Relaxed structures: P-3m1 MgCl2(0001) on P-4m2 InGaP2(100) [zincblende (110)]

10 cells of MgCl2(0001) on 5 of InGaP2(100), with [14-50] along [02-1]; the film is strained by +4.3% and −3.7% in the plane and +0.0% along its normal. The learned potential PET-MAD placed the film on the substrate, for up to three pairs of terminations. DFT then relaxed up to 6 Å on each side of the interface, with the rest of the substrate held and the rest of the film rigid, and the same atoms of each slab alone.

The interface (80 Cl, 30 Ga, 30 In, 40 Mg and 60 P atoms), relaxed in r2SCAN+rVV10:
240
Lattice="-7.9693 5.7092 0 -3.9847 -11.4185 0 0 0 60.48" pbc="T T F"
P -3.989 -9.969 7.382
P -7.974 -4.26 7.382
P -3.989 -4.26 7.382
P -7.974 1.449 7.382
P -3.989 1.449 7.382
Ga -5.981 -8.921 8.076
Ga -9.965 -3.212 8.076
Ga -5.981 -3.212 8.076
Ga -1.996 -3.212 8.076
Ga -5.981 2.497 8.076
In -3.983 -11.402 9.519
In -7.968 -5.693 9.519
In -3.983 -5.693 9.519
In -7.968 0.016 9.519
In -3.983 0.016 9.519
P -5.977 -7.24 9.694
P -9.962 -1.53 9.694
P -5.977 -1.53 9.694
P -1.992 -1.53 9.694
P -5.977 4.179 9.694
P -3.983 -9.896 11.603
P -7.968 -4.187 11.603
P -3.983 -4.187 11.603
P -7.968 1.523 11.603
P -3.983 1.523 11.603
Ga -5.975 -8.581 11.667
Ga -9.959 -2.872 11.667
Ga -5.975 -2.872 11.667
Ga -1.99 -2.872 11.667
Ga -5.975 2.837 11.667
P -5.977 -7.257 13.626
In -7.969 -5.709 13.626
In -3.985 -5.709 13.626
P -9.962 -1.548 13.626
P -5.977 -1.548 13.626
P -1.992 -1.548 13.626
In -7.969 0 13.626
In -3.985 0 13.626
In 0 0 13.626
P -5.977 4.161 13.626
P -3.985 -9.87 15.618
Ga -5.977 -8.564 15.618
P -7.969 -4.161 15.618
P -3.985 -4.161 15.618
Ga -9.962 -2.855 15.618
Ga -5.977 -2.855 15.618
Ga -1.992 -2.855 15.618
P -7.969 1.548 15.618
P -3.985 1.548 15.618
Ga -5.977 2.855 15.618
P -5.977 -7.257 17.61
In -7.969 -5.709 17.61
In -3.985 -5.709 17.61
P -9.962 -1.548 17.61
P -5.977 -1.548 17.61
P -1.992 -1.548 17.61
In -7.969 0 17.61
In -3.985 0 17.61
In 0 0 17.61
P -5.977 4.161 17.61
P -3.985 -9.87 19.603
Ga -5.977 -8.564 19.603
P -7.969 -4.161 19.603
P -3.985 -4.161 19.603
Ga -9.962 -2.855 19.603
Ga -5.977 -2.855 19.603
Ga -1.992 -2.855 19.603
P -7.969 1.548 19.603
P -3.985 1.548 19.603
Ga -5.977 2.855 19.603
P -5.977 -7.257 21.595
In -7.969 -5.709 21.595
In -3.985 -5.709 21.595
P -9.962 -1.548 21.595
P -5.977 -1.548 21.595
P -1.992 -1.548 21.595
In -7.969 0 21.595
In -3.985 0 21.595
In 0 0 21.595
P -5.977 4.161 21.595
P -3.985 -9.87 23.587
Ga -5.977 -8.564 23.587
P -7.969 -4.161 23.587
P -3.985 -4.161 23.587
Ga -9.962 -2.855 23.587
Ga -5.977 -2.855 23.587
Ga -1.992 -2.855 23.587
P -7.969 1.548 23.587
P -3.985 1.548 23.587
Ga -5.977 2.855 23.587
P -5.981 -7.276 25.579
In -7.975 -5.715 25.571
In -3.986 -5.718 25.568
P -9.963 -1.567 25.581
P -5.976 -1.564 25.574
P -1.991 -1.566 25.578
In -7.971 -0.007 25.57
In -3.984 -0.004 25.573
In 0 -0.003 25.575
P -5.98 4.14 25.584
P -3.992 -9.862 27.599
Ga -5.989 -8.548 27.609
P -3.985 -4.158 27.589
P -7.976 -4.147 27.589
Ga -9.971 -2.835 27.615
Ga -5.974 -2.841 27.595
Ga -1.99 -2.843 27.602
P -7.971 1.543 27.599
P -3.991 1.546 27.603
Ga -5.984 2.865 27.615
In -7.985 -6.075 29.168
In -4 -6.08 29.179
In -7.971 -0.388 29.186
In -3.981 -0.383 29.19
In -7.969 5.339 29.186
P -5.999 -7.449 29.699
P -5.974 -1.768 29.695
P -1.982 -1.757 29.695
P -9.977 -1.744 29.712
P -5.98 3.961 29.708
Cl -4.083 -11.297 32.872
Cl -8.436 -6.721 32.915
Cl -5.666 -4.457 32.943
Cl -3.694 1.245 32.88
Cl -7.295 2.376 32.917
Cl -4.833 -7.876 32.957
Cl -2.094 -5.591 32.953
Cl -9.233 -3.321 32.958
Cl -2.935 -2.185 32.983
Cl -6.503 -1.023 32.999
Mg -6.598 4.31 34.237
Mg -3.394 -9.393 34.291
Mg -6.98 -8.249 34.252
Mg -4.207 -5.963 34.334
Mg -7.786 -4.824 34.321
Mg -1.43 -3.675 34.318
Mg -5.019 -2.54 34.343
Mg -8.601 -1.398 34.343
Mg -2.234 -0.254 34.278
Mg -5.82 0.898 34.312
Cl -5.536 -9.764 35.637
Cl -0.738 -1.74 35.64
Cl -5.123 2.82 35.63
Cl -2.735 -7.484 35.694
Cl -6.331 -6.348 35.674
Cl -9.93 -5.212 35.652
Cl -3.545 -4.051 35.707
Cl -7.125 -2.917 35.708
Cl -4.34 -0.595 35.68
Cl -7.937 0.538 35.699
Cl -4.009 -11.181 38.755
Cl -4.806 -7.756 38.755
Cl -8.392 -6.614 38.755
Cl -2.017 -5.472 38.755
Cl -5.603 -4.33 38.755
Cl -9.189 -3.188 38.755
Cl -2.813 -2.046 38.755
Cl -6.4 -0.905 38.755
Cl -3.61 1.379 38.755
Cl -7.197 2.521 38.755
Mg -3.34 -9.267 40.119
Mg -6.926 -8.125 40.119
Mg -4.137 -5.841 40.119
Mg -7.723 -4.699 40.119
Mg -1.348 -3.557 40.119
Mg -4.934 -2.415 40.119
Mg -8.52 -1.274 40.119
Mg -2.145 -0.132 40.119
Mg -5.731 1.01 40.119
Mg -6.528 4.436 40.119
Cl -5.462 -9.637 41.483
Cl -2.673 -7.353 41.483
Cl -6.259 -6.212 41.483
Cl -9.845 -5.07 41.483
Cl -3.47 -3.928 41.483
Cl -7.056 -2.786 41.483
Cl -0.681 -1.644 41.483
Cl -4.267 -0.502 41.483
Cl -7.853 0.64 41.483
Cl -5.064 2.923 41.483
Cl -4.009 -11.181 44.602
Cl -4.806 -7.756 44.602
Cl -8.392 -6.614 44.602
Cl -2.017 -5.472 44.602
Cl -5.603 -4.33 44.602
Cl -9.189 -3.188 44.602
Cl -2.813 -2.046 44.602
Cl -6.4 -0.905 44.602
Cl -3.61 1.379 44.602
Cl -7.197 2.521 44.602
Mg -3.34 -9.267 45.966
Mg -6.926 -8.125 45.966
Mg -4.137 -5.841 45.966
Mg -7.723 -4.699 45.966
Mg -1.348 -3.557 45.966
Mg -4.934 -2.415 45.966
Mg -8.52 -1.274 45.966
Mg -2.145 -0.132 45.966
Mg -5.731 1.01 45.966
Mg -6.528 4.436 45.966
Cl -5.462 -9.637 47.33
Cl -2.673 -7.353 47.33
Cl -6.259 -6.212 47.33
Cl -9.845 -5.07 47.33
Cl -3.47 -3.928 47.33
Cl -7.056 -2.786 47.33
Cl -0.681 -1.644 47.33
Cl -4.267 -0.502 47.33
Cl -7.853 0.64 47.33
Cl -5.064 2.923 47.33
Cl -3.946 -11.073 50.403
Cl -4.743 -7.648 50.403
Cl -8.329 -6.506 50.403
Cl -1.953 -5.364 50.403
Cl -5.54 -4.222 50.403
Cl -9.126 -3.081 50.403
Cl -2.75 -1.939 50.403
Cl -6.337 -0.797 50.403
Cl -3.547 1.487 50.403
Cl -7.134 2.629 50.403
Mg -3.276 -9.153 51.765
Mg -6.862 -8.011 51.765
Mg -4.073 -5.727 51.765
Mg -7.659 -4.585 51.765
Mg -1.283 -3.444 51.765
Mg -4.87 -2.302 51.765
Mg -8.456 -1.16 51.765
Mg -2.08 -0.018 51.765
Mg -5.666 1.124 51.765
Mg -6.463 4.549 51.765
Cl -5.394 -9.521 53.137
Cl -2.605 -7.237 53.137
Cl -6.191 -6.095 53.137
Cl -9.777 -4.953 53.137
Cl -3.402 -3.811 53.137
Cl -6.988 -2.669 53.137
Cl -0.613 -1.528 53.137
Cl -4.199 -0.386 53.137
Cl -7.785 0.756 53.137
Cl -4.996 3.04 53.137

The strained slab of P-3m1 MgCl2(0001) alone (80 Cl and 40 Mg atoms), relaxed in r2SCAN+rVV10:
120
Lattice="-7.9693 5.7092 0 -3.9847 -11.4185 0 0 0 33.6" pbc="T T F"
Cl -4.086 -11.313 6.702
Cl -4.881 -7.886 6.702
Cl -8.468 -6.744 6.704
Cl -2.094 -5.601 6.704
Cl -5.679 -4.46 6.703
Cl -9.266 -3.318 6.702
Cl -2.89 -2.177 6.704
Cl -6.477 -1.034 6.702
Cl -3.686 1.25 6.701
Cl -7.272 2.392 6.702
Mg -3.419 -9.393 8.075
Mg -7.005 -8.251 8.075
Mg -4.217 -5.966 8.076
Mg -7.802 -4.823 8.075
Mg -1.426 -3.681 8.075
Mg -5.014 -2.54 8.075
Mg -8.599 -1.397 8.075
Mg -2.224 -0.257 8.076
Mg -5.809 0.885 8.075
Mg -6.607 4.31 8.076
Cl -5.535 -9.757 9.438
Cl -2.748 -7.474 9.438
Cl -6.334 -6.332 9.438
Cl -9.917 -5.191 9.439
Cl -3.542 -4.046 9.437
Cl -7.13 -2.906 9.438
Cl -0.754 -1.764 9.438
Cl -4.341 -0.624 9.439
Cl -7.926 0.521 9.438
Cl -5.137 2.804 9.437
Cl -4.007 -11.187 12.517
Cl -4.803 -7.761 12.517
Cl -8.39 -6.619 12.517
Cl -2.014 -5.478 12.517
Cl -5.6 -4.336 12.517
Cl -9.187 -3.194 12.517
Cl -2.811 -2.052 12.517
Cl -6.397 -0.91 12.517
Cl -3.608 1.374 12.517
Cl -7.194 2.516 12.517
Mg -3.338 -9.272 13.881
Mg -6.924 -8.13 13.881
Mg -4.135 -5.847 13.881
Mg -7.721 -4.705 13.881
Mg -1.345 -3.563 13.881
Mg -4.932 -2.421 13.881
Mg -8.518 -1.279 13.881
Mg -2.142 -0.137 13.881
Mg -5.729 1.004 13.881
Mg -6.526 4.43 13.881
Cl -5.46 -9.643 15.245
Cl -2.671 -7.359 15.245
Cl -6.257 -6.217 15.245
Cl -9.843 -5.075 15.245
Cl -3.468 -3.933 15.245
Cl -7.054 -2.792 15.245
Cl -0.678 -1.65 15.245
Cl -4.265 -0.508 15.245
Cl -7.851 0.634 15.245
Cl -5.062 2.918 15.245
Cl -4.007 -11.187 18.364
Cl -4.803 -7.761 18.364
Cl -8.39 -6.619 18.364
Cl -2.014 -5.478 18.364
Cl -5.6 -4.336 18.364
Cl -9.187 -3.194 18.364
Cl -2.811 -2.052 18.364
Cl -6.397 -0.91 18.364
Cl -3.608 1.374 18.364
Cl -7.194 2.516 18.364
Mg -3.338 -9.272 19.728
Mg -6.924 -8.13 19.728
Mg -4.135 -5.847 19.728
Mg -7.721 -4.705 19.728
Mg -1.345 -3.563 19.728
Mg -4.932 -2.421 19.728
Mg -8.518 -1.279 19.728
Mg -2.142 -0.137 19.728
Mg -5.729 1.004 19.728
Mg -6.526 4.43 19.728
Cl -5.46 -9.643 21.093
Cl -2.671 -7.359 21.093
Cl -6.257 -6.217 21.093
Cl -9.843 -5.075 21.093
Cl -3.468 -3.933 21.093
Cl -7.054 -2.792 21.093
Cl -0.678 -1.65 21.093
Cl -4.265 -0.508 21.093
Cl -7.851 0.634 21.093
Cl -5.062 2.918 21.093
Cl -3.943 -11.079 24.166
Cl -4.74 -7.654 24.166
Cl -8.326 -6.512 24.166
Cl -1.951 -5.37 24.166
Cl -5.537 -4.228 24.166
Cl -9.123 -3.086 24.166
Cl -2.748 -1.944 24.166
Cl -6.334 -0.802 24.166
Cl -3.545 1.481 24.166
Cl -7.131 2.623 24.166
Mg -3.273 -9.158 25.527
Mg -6.859 -8.017 25.527
Mg -4.07 -5.733 25.527
Mg -7.656 -4.591 25.527
Mg -1.281 -3.449 25.527
Mg -4.867 -2.307 25.527
Mg -8.453 -1.165 25.527
Mg -2.078 -0.024 25.527
Mg -5.664 1.118 25.527
Mg -6.461 4.544 25.527
Cl -5.392 -9.526 26.899
Cl -2.603 -7.243 26.899
Cl -6.189 -6.101 26.899
Cl -9.775 -4.959 26.899
Cl -3.4 -3.817 26.899
Cl -6.986 -2.675 26.899
Cl -0.61 -1.533 26.899
Cl -4.197 -0.391 26.899
Cl -7.783 0.75 26.899
Cl -4.993 3.034 26.899

The interface (80 Cl, 30 Ga, 30 In, 40 Mg and 60 P atoms), relaxed in r2SCAN+rVV10:
240
Lattice="-7.9693 5.7092 0 -3.9847 -11.4185 0 0 0 60.48" pbc="T T F"
P -5.983 -7.467 7.318
P -9.967 -1.758 7.318
P -5.983 -1.758 7.318
P -1.998 -1.758 7.318
P -5.983 3.951 7.318
In -7.976 -6.113 7.885
In -3.991 -6.113 7.885
In -7.976 -0.404 7.885
In -3.991 -0.404 7.885
In -7.976 5.305 7.885
Ga -5.975 -8.574 9.428
Ga -9.96 -2.865 9.428
Ga -5.975 -2.865 9.428
Ga -1.99 -2.865 9.428
Ga -5.975 2.845 9.428
P -3.984 -9.884 9.458
P -7.968 -4.175 9.458
P -3.984 -4.175 9.458
P -7.968 1.534 9.458
P -3.984 1.534 9.458
P -5.978 -7.285 11.457
In -7.968 -5.722 11.49
In -3.984 -5.722 11.49
P -9.962 -1.576 11.457
P -5.978 -1.575 11.457
P -1.993 -1.575 11.457
In -7.968 -0.013 11.49
In -3.984 -0.013 11.49
P -5.978 4.134 11.457
In -7.968 5.697 11.49
P -3.985 -9.87 13.459
Ga -5.977 -8.564 13.459
P -7.969 -4.161 13.459
P -3.985 -4.161 13.459
Ga -9.962 -2.855 13.459
Ga -5.977 -2.855 13.459
Ga -1.992 -2.855 13.459
P -7.969 1.548 13.459
P -3.985 1.548 13.459
Ga -5.977 2.855 13.459
P -5.977 -7.257 15.451
In -7.969 -5.709 15.451
In -3.985 -5.709 15.451
P -9.962 -1.548 15.451
P -5.977 -1.548 15.451
P -1.992 -1.548 15.451
In -7.969 0 15.451
In -3.985 0 15.451
In 0 0 15.451
P -5.977 4.161 15.451
P -3.985 -9.87 17.443
Ga -5.977 -8.564 17.443
P -7.969 -4.161 17.443
P -3.985 -4.161 17.443
Ga -9.962 -2.855 17.443
Ga -5.977 -2.855 17.443
Ga -1.992 -2.855 17.443
P -7.969 1.548 17.443
P -3.985 1.548 17.443
Ga -5.977 2.855 17.443
P -5.977 -7.257 19.436
In -7.969 -5.709 19.436
In -3.985 -5.709 19.436
P -9.962 -1.548 19.436
P -5.977 -1.548 19.436
P -1.992 -1.548 19.436
In -7.969 0 19.436
In -3.985 0 19.436
In 0 0 19.436
P -5.977 4.161 19.436
P -3.985 -9.87 21.428
Ga -5.977 -8.564 21.428
P -7.969 -4.161 21.428
P -3.985 -4.161 21.428
Ga -9.962 -2.855 21.428
Ga -5.977 -2.855 21.428
Ga -1.992 -2.855 21.428
P -7.969 1.548 21.428
P -3.985 1.548 21.428
Ga -5.977 2.855 21.428
P -5.977 -7.257 23.42
In -7.969 -5.709 23.42
In -3.985 -5.709 23.42
P -9.962 -1.548 23.42
P -5.977 -1.548 23.42
P -1.992 -1.548 23.42
In -7.969 0 23.42
In -3.985 0 23.42
In 0 0 23.42
P -5.977 4.161 23.42
Ga -5.982 -8.583 25.378
P -7.968 -4.186 25.449
P -3.983 -4.183 25.442
Ga -9.962 -2.874 25.378
Ga -5.977 -2.87 25.38
Ga -1.992 -2.868 25.38
P -7.971 1.523 25.447
Ga -5.979 2.839 25.379
P -3.987 -9.896 25.451
P -3.989 1.519 25.452
P -5.982 -7.24 27.352
P -9.962 -1.535 27.355
P -5.978 -1.531 27.36
P -1.995 -1.523 27.355
P -5.979 4.188 27.351
In -3.988 -11.393 27.537
In -7.971 -5.686 27.531
In -3.986 -5.697 27.508
In -7.971 0.017 27.524
In -3.989 0.023 27.54
Ga -1.997 -3.23 28.948
Ga -5.982 -8.931 28.963
Ga -9.966 -3.229 28.966
Ga -5.984 -3.237 28.958
Ga -5.974 2.49 28.954
P -3.988 -4.284 29.637
P -7.967 1.453 29.644
P -3.991 -9.97 29.673
P -7.975 -4.275 29.671
P -3.987 1.451 29.672
Cl -5.867 -9.644 32.937
Cl -6.635 -6.213 32.943
Cl -10.225 -5.076 32.938
Cl -1.092 -1.673 32.947
Cl -5.482 2.909 32.933
Cl -3.054 -7.351 32.956
Cl -7.435 -2.782 32.994
Cl -4.678 -0.54 32.985
Cl -8.265 0.604 33.046
Cl -3.859 -3.935 33.054
Mg -5.189 -7.732 34.312
Mg -8.77 -6.588 34.295
Mg -9.57 -3.167 34.328
Mg -0.401 0.263 34.283
Mg -3.997 1.403 34.299
Mg -7.588 2.545 34.346
Mg -2.399 -5.455 34.397
Mg -5.985 -4.31 34.364
Mg -3.201 -2.016 34.385
Mg -6.782 -0.883 34.395
Cl -3.726 -9.247 35.675
Cl -7.317 -8.097 35.67
Cl -4.53 -5.841 35.727
Cl -8.108 -4.687 35.697
Cl -1.72 -3.516 35.747
Cl -8.915 -1.275 35.747
Cl -2.513 -0.082 35.69
Cl -6.093 1.057 35.715
Cl -6.909 4.475 35.676
Cl -5.324 -2.392 35.755
Cl -5.785 -9.527 38.796
Cl -2.995 -7.243 38.796
Cl -6.582 -6.101 38.796
Cl -10.168 -4.959 38.796
Cl -3.792 -3.817 38.796
Cl -7.379 -2.676 38.796
Cl -1.003 -1.534 38.796
Cl -4.589 -0.392 38.796
Cl -8.175 0.75 38.796
Cl -5.386 3.034 38.796
Mg -4.319 -11.038 40.16
Mg -5.116 -7.612 40.16
Mg -8.702 -6.47 40.16
Mg -2.327 -5.328 40.16
Mg -5.913 -4.186 40.16
Mg -9.499 -3.045 40.16
Mg -3.124 -1.903 40.16
Mg -6.71 -0.761 40.16
Mg -3.921 1.523 40.16
Mg -7.507 2.665 40.16
Cl -3.652 -9.124 41.524
Cl -7.238 -7.982 41.524
Cl -4.449 -5.699 41.524
Cl -8.035 -4.557 41.524
Cl -1.66 -3.415 41.524
Cl -5.246 -2.273 41.524
Cl -8.832 -1.131 41.524
Cl -2.457 0.011 41.524
Cl -6.043 1.152 41.524
Cl -6.84 4.578 41.524
Cl -5.785 -9.527 44.643
Cl -2.995 -7.243 44.643
Cl -6.582 -6.101 44.643
Cl -10.168 -4.959 44.643
Cl -3.792 -3.817 44.643
Cl -7.379 -2.676 44.643
Cl -1.003 -1.534 44.643
Cl -4.589 -0.392 44.643
Cl -8.175 0.75 44.643
Cl -5.386 3.034 44.643
Mg -4.319 -11.038 46.007
Mg -5.116 -7.612 46.007
Mg -8.702 -6.47 46.007
Mg -2.327 -5.328 46.007
Mg -5.913 -4.186 46.007
Mg -9.499 -3.045 46.007
Mg -3.124 -1.903 46.007
Mg -6.71 -0.761 46.007
Mg -3.921 1.523 46.007
Mg -7.507 2.665 46.007
Cl -3.652 -9.124 47.371
Cl -7.238 -7.982 47.371
Cl -4.449 -5.699 47.371
Cl -8.035 -4.557 47.371
Cl -1.66 -3.415 47.371
Cl -5.246 -2.273 47.371
Cl -8.832 -1.131 47.371
Cl -2.457 0.011 47.371
Cl -6.043 1.152 47.371
Cl -6.84 4.578 47.371
Cl -5.721 -9.419 50.445
Cl -2.932 -7.135 50.445
Cl -6.518 -5.993 50.445
Cl -10.105 -4.852 50.445
Cl -3.729 -3.71 50.445
Cl -7.315 -2.568 50.445
Cl -0.94 -1.426 50.445
Cl -4.526 -0.284 50.445
Cl -8.112 0.858 50.445
Cl -5.323 3.141 50.445
Mg -4.254 -10.924 51.806
Mg -5.051 -7.498 51.806
Mg -8.638 -6.356 51.806
Mg -2.262 -5.215 51.806
Mg -5.848 -4.073 51.806
Mg -9.435 -2.931 51.806
Mg -3.059 -1.789 51.806
Mg -6.645 -0.647 51.806
Mg -3.856 1.637 51.806
Mg -7.442 2.778 51.806
Cl -3.584 -9.008 53.178
Cl -7.17 -7.866 53.178
Cl -4.381 -5.582 53.178
Cl -7.967 -4.441 53.178
Cl -1.592 -3.299 53.178
Cl -5.178 -2.157 53.178
Cl -8.764 -1.015 53.178
Cl -2.388 0.127 53.178
Cl -5.975 1.269 53.178
Cl -6.772 4.694 53.178
